Relaxed point defects in Sc2W3O12 (Pbcn)

Each is one defect in a periodic cell, named by the atoms that it adds and removes. Nearby atoms may have rearranged, and its site needn't be the most stable one. Unless it was free, the lattice is the bulk crystal's, which may come from another functional.

One O vacancy (O47Sc8W12, charge +2), loosely relaxed in r2SCAN:
67
Lattice="0 9.6213 0 0 0 9.7176 13.3645 0 0" pbc="T T T"
O 9.846 7.875 0.024
O 3.474 1.844 0.121
Sc 5.043 7.295 0.172
Sc 1.459 2.395 0.31
O 9.992 3.208 0.27
O 7.005 7.971 0.49
O 12.878 3.067 0.617
O 8.579 0.724 0.928
O 11.497 5.603 0.905
W 8.579 8.569 1.054
W 11.388 3.855 1.175
O 12.46 8.441 1.222
O 5.698 5.62 1.306
O 7.287 3.278 1.49
O 1.166 0.812 1.634
O 2.197 3.509 2.045
O 4.494 8.235 1.982
W 6.465 4.522 2.414
W 13.346 9.38 2.438
O 8.832 8.094 2.759
O 11.225 3.523 2.926
O 12.208 0.818 3.329
O 4.976 3.866 3.416
O 7.627 5.415 3.381
W 3.057 4.034 3.482
O 0.841 8.284 3.545
W 4.786 8.675 3.68
O 4.821 0.843 3.889
O 2.379 5.571 3.984
O 6.324 7.948 4.184
Sc 8.287 7.166 4.533
Sc 11.488 2.296 4.579
O 3.509 8.011 4.712
O 2.838 2.861 4.772
O 10.202 6.501 4.93
O 9.628 1.724 5.001
Sc 1.631 7.24 5.178
Sc 4.896 2.256 5.383
O 13.078 6.431 5.419
O 6.825 1.588 5.694
O 11.542 4.009 5.706
O 8.5 8.812 5.804
W 11.503 5.78 5.921
W 8.441 0.939 6.081
O 12.552 1.358 6.071
O 7.602 5.985 6.11
O 5.446 4.038 6.254
O 1.165 8.851 6.386
O 2.271 6.181 6.878
O 4.129 1.463 7.01
W 0.009 0.278 7.234
W 6.59 5.046 7.218
O 11.239 6.141 7.638
O 8.824 1.293 7.774
O 12.169 8.88 8.04
O 7.618 3.992 8.222
O 5.678 6.166 8.243
O 0.916 1.226 8.439
W 1.915 5.815 8.586
W 4.594 1.082 8.702
O 1.803 4.054 8.818
O 4.52 8.94 8.833
O 6.234 1.642 9.046
O 0.384 6.584 9.033
Sc 11.783 7.257 9.35
Sc 8.193 2.371 9.462
O 3.192 6.433 9.671

One O vacancy (O47Sc8W12, charge +1, atomic moments summing to 0.8 μB), loosely relaxed in r2SCAN:
67
Lattice="0 9.6213 0 0 0 9.7176 13.3645 0 0" pbc="T T T"
O 9.814 7.846 0.044
Sc 1.523 2.432 0.295
O 10.025 3.17 0.267
Sc 5.003 7.249 0.27
O 12.906 3.058 0.622
O 6.98 7.916 0.611
O 8.571 0.693 0.945
O 11.508 5.59 0.858
W 8.567 8.539 1.103
W 11.411 3.846 1.158
O 12.47 8.438 1.191
O 7.28 3.298 1.461
O 5.551 5.586 1.474
O 1.209 0.789 1.572
O 2.285 3.563 1.903
O 4.402 8.243 2.016
W 0 9.401 2.388
W 6.441 4.472 2.481
O 8.873 8.082 2.8
O 11.24 3.556 2.914
O 12.239 0.872 3.252
W 2.993 4.178 3.404
O 7.619 5.37 3.442
O 5.091 3.715 3.503
O 0.825 8.327 3.536
W 4.758 8.643 3.714
O 4.858 0.792 3.917
O 2.17 5.643 3.927
O 6.297 7.875 4.167
Sc 11.531 2.319 4.551
Sc 8.234 7.14 4.557
O 3.035 3.033 4.83
O 3.491 8.013 4.781
O 10.161 6.474 4.927
O 9.688 1.736 4.971
Sc 1.6 7.242 5.158
Sc 4.878 2.354 5.292
O 13.022 6.489 5.475
O 6.901 1.667 5.64
O 11.55 4.02 5.7
O 8.488 8.84 5.765
W 11.459 5.787 5.937
O 12.552 1.357 6.041
W 8.476 0.973 6.051
O 7.582 6.04 6.198
O 5.486 4.039 6.384
O 1.141 8.853 6.407
O 2.289 6.206 6.85
O 4.243 1.352 6.926
W 13.342 0.282 7.233
W 6.624 5.047 7.313
O 11.142 6.127 7.651
O 8.853 1.319 7.755
O 12.112 8.886 8.016
O 7.708 4.005 8.267
O 0.853 1.237 8.447
O 5.701 6.105 8.394
W 1.891 5.83 8.542
W 4.649 1.01 8.628
O 1.772 4.067 8.749
O 4.583 8.87 8.83
O 0.342 6.595 8.943
O 6.273 1.603 9.021
Sc 11.754 7.261 9.326
Sc 8.192 2.356 9.477
O 3.479 1.802 9.695
O 3.135 6.451 9.658

One Sc vacancy (O48Sc7W12, charge -3), loosely relaxed in r2SCAN:
67
Lattice="0 9.6213 0 0 0 9.7176 13.3645 0 0" pbc="T T T"
O 10.139 3.167 0.123
O 9.9 7.973 0.114
Sc 5.05 7.176 0.31
O 7.082 7.884 0.731
O 8.543 0.771 0.938
O 12.895 3.332 0.902
O 11.367 5.744 1.016
O 12.718 8.507 1.01
O 7.45 3.561 1.166
W 11.334 3.957 1.237
W 8.635 8.627 1.16
O 5.517 5.652 1.728
O 4.466 8.359 1.924
O 2.384 3.811 2.011
O 1.46 0.578 2.151
W 6.73 4.575 2.438
W 0.002 9.349 2.471
O 10.922 3.588 2.949
O 8.983 8.293 2.883
O 12.12 0.859 3.12
O 7.994 5.587 3.195
W 4.77 8.645 3.649
O 5.961 3.576 3.683
W 1.944 3.877 3.666
O 0.391 8.142 3.737
O 4.987 0.767 3.911
O 0.313 3.17 3.989
O 1.901 5.615 4.106
O 6.284 7.816 4.113
Sc 11.812 2.422 4.434
Sc 8.306 7.199 4.522
O 3.407 8.039 4.606
O 3.216 3.049 4.659
O 9.837 1.686 4.899
O 10.182 6.584 5.1
Sc 5.035 2.405 5.209
Sc 1.529 7.282 5.245
O 7.071 1.785 5.671
O 8.479 8.875 5.742
O 11.398 4.039 5.771
O 13.024 6.414 5.846
W 8.633 1.016 6.007
O 12.447 1.319 6.046
W 11.401 5.769 6.143
O 7.477 6.048 6.056
O 1.194 8.935 6.441
O 5.44 4.022 6.513
O 4.399 1.286 6.788
O 2.414 6.387 6.882
W 13.196 0.185 7.232
W 6.7 5.011 7.275
O 9.102 1.312 7.702
O 11.976 8.602 7.809
O 10.978 5.957 7.857
O 7.94 3.962 7.992
O 2.002 4.064 8.402
W 4.848 0.914 8.503
W 1.984 5.775 8.514
O 5.961 6 8.546
O 0.434 1.043 8.588
O 4.868 8.742 8.741
O 6.479 1.595 8.842
O 0.336 6.371 8.957
Sc 8.341 2.394 9.354
Sc 11.864 7.226 9.376
O 3.748 1.625 9.602
O 3.245 6.369 9.68

One Sc vacancy (O48Sc7W12, charge -2, atomic moments summing to 0.8 μB), loosely relaxed in r2SCAN:
67
Lattice="0 9.6213 0 0 0 9.7176 13.3645 0 0" pbc="T T T"
O 10.14 3.177 0.109
O 9.91 7.974 0.135
Sc 5.07 7.183 0.314
O 7.078 7.894 0.726
O 8.548 0.777 0.942
O 12.902 3.288 0.871
O 11.415 5.726 1.011
O 12.736 8.532 1.003
O 7.453 3.564 1.171
W 11.344 3.938 1.22
W 8.63 8.635 1.166
O 5.512 5.652 1.72
O 4.46 8.353 1.926
O 2.35 3.811 1.975
O 1.477 0.611 2.136
W 6.726 4.577 2.439
W 0.023 9.372 2.46
O 10.937 3.57 2.932
O 8.969 8.303 2.889
O 12.148 0.874 3.131
O 7.99 5.586 3.197
O 5.948 3.573 3.678
W 1.933 3.844 3.66
O 0.421 8.156 3.719
W 4.768 8.637 3.65
O 4.98 0.758 3.915
O 0.311 3.146 3.987
O 1.905 5.581 4.111
O 6.28 7.81 4.111
Sc 11.773 2.431 4.452
Sc 8.299 7.193 4.526
O 3.201 3.019 4.632
O 3.4 8.023 4.607
O 9.846 1.674 4.92
O 10.196 6.594 5.101
Sc 5.055 2.396 5.206
Sc 1.535 7.285 5.216
O 7.066 1.78 5.678
O 11.419 4.048 5.768
O 13.04 6.427 5.835
O 8.474 8.869 5.752
W 8.625 1.006 6.019
O 12.489 1.331 6.063
W 11.415 5.782 6.138
O 7.476 6.039 6.056
O 5.423 4.024 6.5
O 1.211 8.92 6.451
O 4.384 1.29 6.789
O 2.4 6.372 6.884
W 13.23 0.198 7.244
W 6.685 5.009 7.271
O 9.084 1.3 7.716
O 12.012 8.632 7.828
O 11.007 5.985 7.855
O 7.916 3.955 7.994
O 1.98 4.053 8.397
W 4.82 0.919 8.505
W 1.975 5.786 8.53
O 5.936 6.003 8.534
O 0.506 1.055 8.601
O 4.827 8.748 8.748
O 6.447 1.598 8.863
O 0.345 6.384 8.978
Sc 8.318 2.395 9.357
Sc 11.842 7.241 9.39
O 3.699 1.639 9.586
O 3.228 6.364 9.689

One W vacancy (O48Sc8W11, charge -6), loosely relaxed in r2SCAN:
67
Lattice="0 9.6213 0 0 0 9.7176 13.3645 0 0" pbc="T T T"
O 9.817 7.88 0.164
Sc 1.811 2.523 0.342
O 10.158 3.142 0.254
Sc 5.041 7.111 0.473
O 13.044 3.316 0.833
O 11.438 5.702 0.928
O 8.503 0.72 1.022
O 7.085 7.835 0.969
O 3.119 3.311 1.237
W 11.456 3.951 1.222
O 7.431 3.485 1.321
W 8.653 8.582 1.298
O 12.471 8.618 1.273
O 1.14 0.767 1.36
O 5.484 5.63 1.82
O 4.37 8.321 1.991
W 13.231 0.276 2.528
W 6.675 4.549 2.551
O 11.418 0.822 2.839
O 11.118 3.762 2.957
O 9.047 8.227 3.002
O 7.955 5.574 3.269
O 0.153 1.862 3.536
O 2.052 6.281 3.507
O 5.117 0.832 3.747
O 0.46 8.739 3.731
W 4.793 8.72 3.692
O 5.914 3.661 3.853
O 6.306 7.844 4.145
Sc 11.759 2.22 4.288
Sc 8.241 7.176 4.632
O 3.516 8.358 4.835
Sc 1.565 7.283 4.861
O 9.76 1.775 5.015
O 10.048 6.408 5.196
Sc 4.757 2.426 5.251
O 3.067 2.767 5.446
O 12.937 6.508 5.521
O 11.61 3.956 5.73
O 7.118 1.832 5.82
O 8.461 8.872 5.809
O 12.281 1.087 5.937
W 8.625 1.022 6.13
W 11.472 5.699 6.066
O 7.363 5.999 6.135
O 1.167 8.936 6.619
O 4.841 0.781 6.661
O 2.216 6.266 6.741
O 5.446 3.921 6.799
W 13.215 0.296 7.245
W 6.718 4.948 7.429
O 11.271 5.982 7.807
O 9.069 1.277 7.862
O 8.038 3.949 8.109
O 12.014 8.847 8.08
W 4.919 0.766 8.417
O 0.477 1.499 8.358
W 1.918 5.882 8.433
O 1.673 4.149 8.56
O 6.081 5.959 8.738
O 5.139 8.671 8.877
O 3.401 1.362 9.044
O 6.352 1.729 8.978
O 0.439 6.709 9.015
O 3.331 6.446 9.405
Sc 8.297 2.366 9.476
Sc 11.933 7.455 9.575

One interstitial O atom (O49Sc8W12, charge -2), loosely relaxed in r2SCAN:
69
Lattice="0 9.6213 0 0 0 9.7176 13.3645 0 0" pbc="T T T"
O 6.021 2.175 0.104
O 10.12 3.05 0.163
Sc 1.702 2.265 0.301
Sc 5.094 7.316 0.347
O 9.894 7.848 0.262
O 12.966 2.94 0.726
O 8.552 0.733 0.905
O 11.536 5.471 0.922
O 7.071 7.877 0.876
W 11.412 3.693 1.161
O 12.577 8.293 1.227
O 7.758 3.781 1.258
W 8.629 8.625 1.256
O 5.521 5.658 1.56
O 1.223 0.712 1.691
O 2.187 3.393 2.009
O 4.405 8.36 2.055
W 6.752 4.672 2.404
W 13.337 9.328 2.454
O 11.039 3.37 2.882
O 8.972 8.425 2.995
O 12.086 0.715 3.21
O 7.821 5.76 3.342
O 5.872 3.575 3.496
W 1.823 3.729 3.722
O 0.737 8.305 3.693
W 4.707 8.662 3.781
O 1.762 5.505 3.962
O 4.742 0.787 4.074
O 0.267 3.007 4.173
O 6.275 7.973 4.238
Sc 11.522 2.265 4.571
O 3.114 3.056 4.734
Sc 8.264 7.378 4.666
O 3.422 7.9 4.761
O 10.19 6.626 5.043
O 9.719 1.59 5.116
Sc 5.143 2.547 5.195
Sc 1.557 7.14 5.221
O 7.095 2.054 5.532
O 11.341 4.023 5.719
O 12.989 6.407 5.689
O 8.394 8.956 5.987
O 12.496 1.159 6.077
W 11.373 5.766 6.054
O 7.632 6.161 6.204
W 8.413 1.107 6.336
O 5.351 4.371 6.259
O 1.14 8.731 6.534
O 2.289 6.06 6.865
O 4.646 1.68 6.961
W 13.281 0.151 7.306
W 6.589 5.173 7.251
O 9.383 1.675 7.753
O 11.026 6.026 7.783
O 7.029 0.987 7.901
O 7.605 3.974 8.063
O 12.074 8.722 8.087
O 5.787 6.218 8.444
O 0.717 1.172 8.515
W 5.113 1.153 8.637
W 1.939 5.793 8.592
O 1.895 4.045 8.901
O 5.006 8.992 8.927
O 0.346 6.484 8.961
Sc 8.072 2.308 9.293
O 3.48 1.598 9.41
Sc 11.737 7.119 9.429
O 3.164 6.594 9.607

One interstitial O atom (O49Sc8W12, charge -1, atomic moments summing to 0.8 μB), loosely relaxed in r2SCAN:
69
Lattice="0 9.6213 0 0 0 9.7176 13.3645 0 0" pbc="T T T"
O 9.901 7.995 0.142
O 10.105 3.055 0.156
Sc 5.117 7.277 0.328
Sc 1.533 2.353 0.365
O 12.936 3.081 0.76
O 7.102 7.807 0.81
O 8.428 0.762 0.967
O 11.395 5.535 0.956
O 7.712 3.762 1.248
W 11.345 3.762 1.19
W 8.618 8.636 1.199
O 12.541 8.3 1.274
O 5.485 5.646 1.592
O 1.116 0.787 1.712
O 2.225 3.421 2.04
O 4.415 8.344 2.011
W 6.689 4.615 2.41
W 13.281 9.355 2.495
O 10.994 3.405 2.904
O 9.011 8.316 2.907
O 12.014 0.729 3.248
O 7.761 5.649 3.396
O 5.793 3.48 3.451
W 1.84 3.75 3.75
O 0.742 8.369 3.725
W 4.71 8.627 3.743
O 1.723 5.516 3.99
O 4.638 0.748 4.063
O 0.284 2.998 4.149
O 6.315 8.005 4.17
Sc 11.619 2.333 4.593
Sc 8.275 7.297 4.577
O 3.47 7.8 4.726
O 3.118 3.089 4.795
O 10.172 6.558 5.03
Sc 5.117 2.48 5.154
Sc 1.567 7.184 5.236
O 9.798 1.78 5.293
O 7.051 1.807 5.353
O 12.973 6.565 5.719
O 11.514 4.07 5.759
O 8.5 8.948 5.801
O 12.54 1.145 6.056
W 11.405 5.813 6.074
W 8.42 1.045 6.232
O 5.486 4.251 6.242
O 7.588 6.232 6.22
O 1.263 8.8 6.569
O 2.235 6.056 6.875
O 4.7 1.611 7.002
W 6.659 5.127 7.25
W 13.341 0.174 7.304
O 7.279 1.021 7.842
O 11.018 6.056 7.796
O 9.364 1.383 7.874
O 7.782 3.963 7.991
O 12.156 8.716 8.071
O 0.676 1.252 8.529
O 5.789 6.076 8.479
W 1.929 5.806 8.611
W 4.905 1.17 8.726
O 1.933 4.058 8.939
O 0.333 6.459 9.03
O 5.093 9.021 8.952
Sc 8.113 2.363 9.34
Sc 11.732 7.164 9.431
O 3.335 1.546 9.483
O 3.176 6.639 9.572
O 5.998 2.217 9.675

One interstitial Sc atom (O48Sc9W12, charge +3), loosely relaxed in r2SCAN:
69
Lattice="0 9.6213 0 0 0 9.7176 13.3645 0 0" pbc="T T T"
O 9.874 7.804 0.106
Sc 1.702 2.434 0.283
Sc 5.087 7.085 0.33
O 10.351 2.757 0.369
O 7.06 7.903 0.651
O 13.183 3.391 0.8
O 11.296 5.578 0.754
O 8.793 0.711 1.034
W 11.543 3.891 1.131
W 8.637 8.491 1.143
O 12.514 8.316 1.248
O 5.856 5.28 1.326
O 0.955 0.895 1.589
O 8.051 3.149 1.711
O 2.374 3.506 1.978
O 4.573 8.128 2.051
Sc 9.706 1.912 2.431
W 13.1 9.52 2.388
W 6.872 4.378 2.464
O 11.659 0.988 2.856
O 11.02 3.562 2.851
O 8.93 8.156 2.852
O 7.859 5.548 3.338
O 5.857 3.53 3.628
W 1.941 3.853 3.662
W 4.765 8.604 3.754
O 0.485 8.685 3.756
O 4.807 0.758 3.915
O 1.787 5.605 3.898
O 0.364 3.053 4.007
O 6.297 7.91 4.352
O 9.702 1.806 4.513
Sc 11.886 2.495 4.593
Sc 8.226 7.171 4.626
O 3.389 7.964 4.674
O 3.174 3.185 4.759
O 10.175 6.579 4.929
Sc 1.51 7.305 5.145
Sc 5.005 2.381 5.203
O 7.028 1.616 5.524
O 12.968 6.515 5.544
O 11.402 4.046 5.747
O 8.672 8.945 5.723
W 8.647 1.074 5.859
O 12.417 1.199 6.005
W 11.398 5.833 5.971
O 7.677 5.969 6.2
O 5.647 3.895 6.535
O 1.174 8.877 6.524
O 2.203 6.209 6.799
O 4.534 1.242 6.893
W 13.334 0.305 7.276
W 6.734 5.02 7.368
O 9.074 1.554 7.528
O 11.058 6.182 7.675
O 12.158 8.908 8.132
O 5.768 6.118 8.347
O 0.756 1.395 8.433
O 7.861 4.107 8.45
W 1.937 5.799 8.51
W 4.844 0.924 8.614
O 1.96 4.031 8.714
O 4.848 8.801 8.875
O 0.341 6.425 9.001
O 6.455 1.593 9.092
Sc 8.318 2.358 9.292
Sc 11.829 7.241 9.292
O 3.559 1.649 9.606
O 3.191 6.501 9.565

One interstitial Sc atom (O48Sc9W12, charge +2, atomic moments summing to 0.9 μB), loosely relaxed in r2SCAN:
69
Lattice="0 9.6213 0 0 0 9.7176 13.3645 0 0" pbc="T T T"
O 9.866 7.867 0.055
Sc 1.71 2.434 0.296
Sc 5.074 7.088 0.325
O 10.255 2.745 0.492
O 7.053 7.84 0.63
O 13.248 3.376 0.764
O 11.298 5.658 0.772
O 8.69 0.686 1.024
W 11.625 3.961 1.109
W 8.614 8.484 1.125
O 12.539 8.31 1.234
O 5.775 5.268 1.304
O 1.016 0.858 1.59
O 7.944 3.15 1.719
O 2.428 3.452 2.021
O 4.572 8.125 2.059
Sc 9.75 1.996 2.36
W 13.144 9.495 2.388
W 6.791 4.378 2.459
O 8.929 8.118 2.831
O 11.726 0.944 2.886
O 11.015 3.501 2.878
O 7.768 5.549 3.346
O 5.766 3.535 3.62
W 1.962 3.829 3.69
O 0.525 8.631 3.745
W 4.757 8.601 3.763
O 4.768 0.755 3.921
O 1.822 5.589 3.902
O 0.382 3.049 4.03
O 6.296 7.933 4.367
O 9.715 1.779 4.549
Sc 11.862 2.511 4.549
Sc 8.232 7.174 4.61
O 3.395 7.94 4.683
O 3.168 3.166 4.822
O 10.172 6.534 4.885
Sc 1.507 7.276 5.143
Sc 5.015 2.37 5.218
O 7.023 1.592 5.484
O 12.974 6.479 5.535
O 8.69 8.919 5.734
O 11.389 4.032 5.783
W 8.648 1.059 5.857
O 12.481 1.22 5.986
W 11.387 5.82 5.959
O 7.676 5.996 6.213
O 5.67 3.903 6.521
O 1.186 8.854 6.521
O 2.237 6.197 6.792
O 4.52 1.251 6.902
W 0 0.317 7.264
W 6.727 5.042 7.375
O 9.058 1.577 7.518
O 11.025 6.228 7.644
O 12.176 8.943 8.13
O 5.714 6.133 8.317
O 0.818 1.397 8.414
O 7.837 4.151 8.481
W 1.941 5.813 8.504
W 4.86 0.943 8.624
O 2.009 4.052 8.742
O 0.323 6.415 8.943
O 4.851 8.82 8.895
O 6.469 1.608 9.073
Sc 8.374 2.388 9.329
Sc 11.811 7.254 9.283
O 3.591 1.673 9.632
O 3.153 6.567 9.573

One interstitial W atom (O48Sc8W13, charge +6), loosely relaxed in r2SCAN:
69
Lattice="0 9.6213 0 0 0 9.7176 13.3645 0 0" pbc="T T T"
O 3.485 1.431 0.159
O 9.799 7.94 0.162
O 10.201 3.18 0.35
O 8.534 0.879 0.904
O 13.138 3.008 0.863
O 11.682 5.574 0.944
O 6.939 8.093 0.898
O 7.087 4.115 1.14
O 12.424 8.434 1.127
W 8.596 8.745 1.192
W 11.559 3.845 1.272
O 4.209 8.873 1.437
O 1.571 0.195 1.975
W 3.262 0.812 1.967
O 5.181 6.483 2.168
O 2.706 2.616 2.277
W 6.398 4.972 2.495
W 13.194 9.103 2.525
O 8.969 8.42 2.901
O 11.265 3.592 2.993
O 12.167 0.701 3.232
W 4.784 8.057 3.25
O 7.696 5.694 3.402
O 4.154 0.475 3.51
O 5.548 3.779 3.505
O 0.274 7.852 3.652
W 1.994 3.546 3.831
O 1.888 5.301 3.807
O 6.252 8.129 4.128
O 0.434 2.876 4.206
O 3.511 7.515 4.282
Sc 11.649 2.335 4.606
Sc 8.544 7.311 4.603
O 10.333 6.463 4.932
O 9.748 1.742 4.977
O 3.124 3.07 5.076
Sc 1.491 6.958 5.166
Sc 5.214 2.735 5.299
O 6.872 1.613 5.438
O 13.112 6.165 5.798
O 11.389 3.885 5.891
O 8.574 8.91 5.858
W 8.488 1.049 6.013
O 12.507 1.12 6.047
W 11.434 5.645 6.081
O 7.699 6.313 6.223
O 1.2 8.725 6.211
O 5.775 4.189 6.466
O 2.404 6.17 6.818
O 4.368 1.683 6.939
W 0.045 0.091 7.149
W 6.954 5.202 7.36
O 8.722 1.484 7.724
O 10.981 6.018 7.757
O 12.25 8.677 7.978
O 8.174 4.173 8.106
O 0.959 1.118 8.351
O 5.166 9.038 8.403
W 4.844 1.139 8.521
W 2.027 5.961 8.539
O 6.037 6.037 8.654
O 2.135 4.18 8.892
O 0.419 6.549 8.925
O 6.274 1.978 9.041
Sc 11.649 7.162 9.302
Sc 8.36 2.576 9.439
O 3.253 6.825 9.511
Sc 1.396 2.548 9.593
Sc 5.205 7.453 9.7

One interstitial W atom (O48Sc8W13, charge +5, atomic moments summing to 0.9 μB), loosely relaxed in r2SCAN:
69
Lattice="0 9.6213 0 0 0 9.7176 13.3645 0 0" pbc="T T T"
Sc 1.468 2.555 0.014
Sc 5.19 7.442 0.027
O 3.507 1.429 0.143
O 9.845 7.988 0.147
O 10.164 3.193 0.326
O 13.094 3.016 0.83
O 6.993 8.074 0.822
O 8.531 0.896 0.931
O 11.655 5.577 0.948
O 7.073 4.144 1.131
O 12.445 8.407 1.152
W 8.617 8.756 1.179
W 11.526 3.842 1.258
O 4.239 8.816 1.467
O 1.548 0.213 1.982
W 3.267 0.798 1.98
O 2.543 2.707 2.119
O 5.222 6.51 2.18
W 6.399 4.995 2.506
W 13.206 9.11 2.541
O 8.961 8.4 2.889
O 11.238 3.559 2.976
O 12.149 0.69 3.244
W 4.798 8.139 3.286
O 7.721 5.678 3.414
O 4.385 0.539 3.471
O 5.558 3.789 3.507
O 0.294 7.876 3.683
W 1.969 3.528 3.753
O 1.893 5.29 3.809
O 6.293 8.098 4.147
O 0.406 2.872 4.161
O 3.499 7.585 4.293
Sc 11.677 2.332 4.614
Sc 8.495 7.319 4.607
O 3.135 2.964 4.937
O 10.31 6.497 4.946
O 9.778 1.741 5.035
Sc 1.517 6.963 5.164
Sc 5.188 2.655 5.251
O 6.898 1.601 5.461
O 13.103 6.201 5.777
O 11.387 3.916 5.856
O 8.597 8.902 5.883
W 8.506 1.041 6.051
O 12.572 1.163 6.084
W 11.431 5.673 6.07
O 7.649 6.291 6.213
O 1.232 8.727 6.273
O 5.713 4.159 6.412
O 2.401 6.138 6.808
O 4.363 1.665 6.943
W 0.096 0.127 7.203
W 6.87 5.175 7.329
O 8.727 1.468 7.765
O 10.996 6.033 7.755
O 12.283 8.719 8.017
O 8.089 4.147 8.084
O 0.993 1.143 8.423
O 5.155 8.992 8.396
W 4.831 1.097 8.526
W 2.019 5.943 8.533
O 5.952 6.018 8.615
O 2.12 4.173 8.902
O 0.409 6.535 8.917
O 6.268 1.926 9.064
Sc 11.677 7.171 9.306
Sc 8.305 2.591 9.458
O 3.236 6.81 9.505

O in place of one Sc atom (O49Sc7W12, charge +1, atomic moments summing to 1.7 μB), loosely relaxed in r2SCAN:
68
Lattice="0 9.6213 0 0 0 9.7176 13.3645 0 0" pbc="T T T"
O 2.045 3.235 0.249
Sc 5.31 7.224 0.208
O 10.128 8.201 0.262
O 10.382 3.183 0.444
O 7.256 7.84 0.609
O 8.482 0.839 1.007
O 7.479 3.636 1.137
O 12.91 8.902 1.062
O 2.317 4.09 1.212
O 11.466 5.812 1.198
W 8.702 8.702 1.2
W 11.448 4.069 1.603
O 5.456 5.656 1.643
O 13.172 3.571 1.703
O 4.55 8.377 1.774
O 1.254 1.478 2.372
W 6.625 4.547 2.404
W 0.055 0.129 2.541
O 8.927 8.287 2.916
O 12.004 0.881 3.301
W 1.403 3.462 3.277
O 10.894 3.768 3.259
O 7.819 5.515 3.291
O 5.777 3.425 3.506
O 1.47 5.228 3.536
O 0.696 8.448 3.581
W 4.663 8.469 3.555
O 4.561 0.557 4.038
O 2.919 2.981 4.068
O 6.236 7.831 4.055
O 3.356 7.508 4.315
O 0.181 3.06 4.464
Sc 8.205 7.16 4.556
Sc 11.564 2.379 4.809
Sc 1.423 7.005 4.863
Sc 4.851 2.357 5.03
O 9.658 1.715 5.112
O 10.037 6.464 5.25
O 12.911 6.357 5.516
O 6.792 1.6 5.635
O 8.383 8.823 5.79
W 8.382 0.947 6.094
O 12.581 1.171 6.146
O 11.323 3.99 6.105
O 7.343 6.028 6.08
W 11.369 5.768 6.202
O 1.303 8.638 6.218
O 5.367 3.936 6.359
O 4.254 1.392 6.83
O 2.111 6.025 6.776
W 0.248 0.115 7.168
W 6.622 4.883 7.215
O 8.739 1.208 7.827
O 7.916 3.868 7.919
O 11.245 6.232 7.92
O 12.494 8.709 8.097
O 1.244 1.081 8.26
W 4.801 0.897 8.457
W 2.028 5.777 8.51
O 5.854 5.804 8.525
O 5.156 8.771 8.518
O 2.203 3.844 8.68
O 6.222 1.808 9.023
O 0.499 6.338 9.159
O 3.311 6.644 9.324
Sc 8.426 2.484 9.445
O 3.482 1.216 9.644
Sc 11.955 7.383 9.557

O in place of one Sc atom (O49Sc7W12, charge -1), loosely relaxed in r2SCAN:
68
Lattice="0 9.6213 0 0 0 9.7176 13.3645 0 0" pbc="T T T"
O 4.044 1.673 0.112
O 10.032 8.064 0.202
O 10.01 3.398 0.254
Sc 5.173 7.247 0.289
O 1.878 3.054 0.367
O 7.15 7.929 0.655
O 8.599 0.819 0.967
O 12.746 3.314 1.036
O 12.994 8.866 1.021
O 7.291 3.51 1.137
O 11.481 5.863 1.151
W 8.681 8.678 1.178
O 2.154 3.979 1.439
W 11.244 4.081 1.385
O 5.46 5.673 1.705
O 4.418 8.339 1.919
O 1.348 1.454 2.369
W 6.625 4.538 2.426
W 0.189 0.083 2.506
O 8.959 8.286 2.897
O 10.884 3.648 3.094
O 7.923 5.506 3.189
O 12.118 0.777 3.276
W 1.712 3.518 3.309
O 0.868 8.409 3.547
O 5.807 3.536 3.649
W 4.718 8.48 3.668
O 1.814 5.235 3.757
O 6.309 7.789 4.025
O 4.748 0.577 4.113
O 0.17 3.149 4.092
O 3.036 2.845 4.277
Sc 8.264 7.153 4.52
Sc 11.647 2.392 4.609
O 3.476 7.592 4.596
O 9.741 1.622 4.907
Sc 1.517 7.054 5.028
Sc 4.928 2.356 5.196
O 10.086 6.506 5.244
O 12.962 6.336 5.471
O 6.95 1.754 5.656
O 8.386 8.845 5.775
W 8.517 0.987 6.028
O 12.612 1.247 6.034
O 11.342 3.979 5.964
O 7.359 6.027 6.011
W 11.422 5.746 6.152
O 1.238 8.615 6.299
O 5.291 4.038 6.445
O 4.27 1.456 6.903
O 2.101 5.931 6.898
W 0.104 0.122 7.155
W 6.583 4.988 7.222
O 9.078 1.344 7.683
O 7.817 3.931 7.939
O 11.321 6.135 7.884
O 12.247 8.742 8.013
O 1.019 1.009 8.311
W 4.888 0.932 8.533
O 5.893 5.995 8.51
W 1.961 5.669 8.637
O 6.589 1.445 8.729
O 4.803 8.753 8.719
O 1.977 3.802 8.863
O 0.481 6.423 9.222
Sc 8.32 2.433 9.352
O 3.29 6.426 9.505
Sc 11.966 7.396 9.538
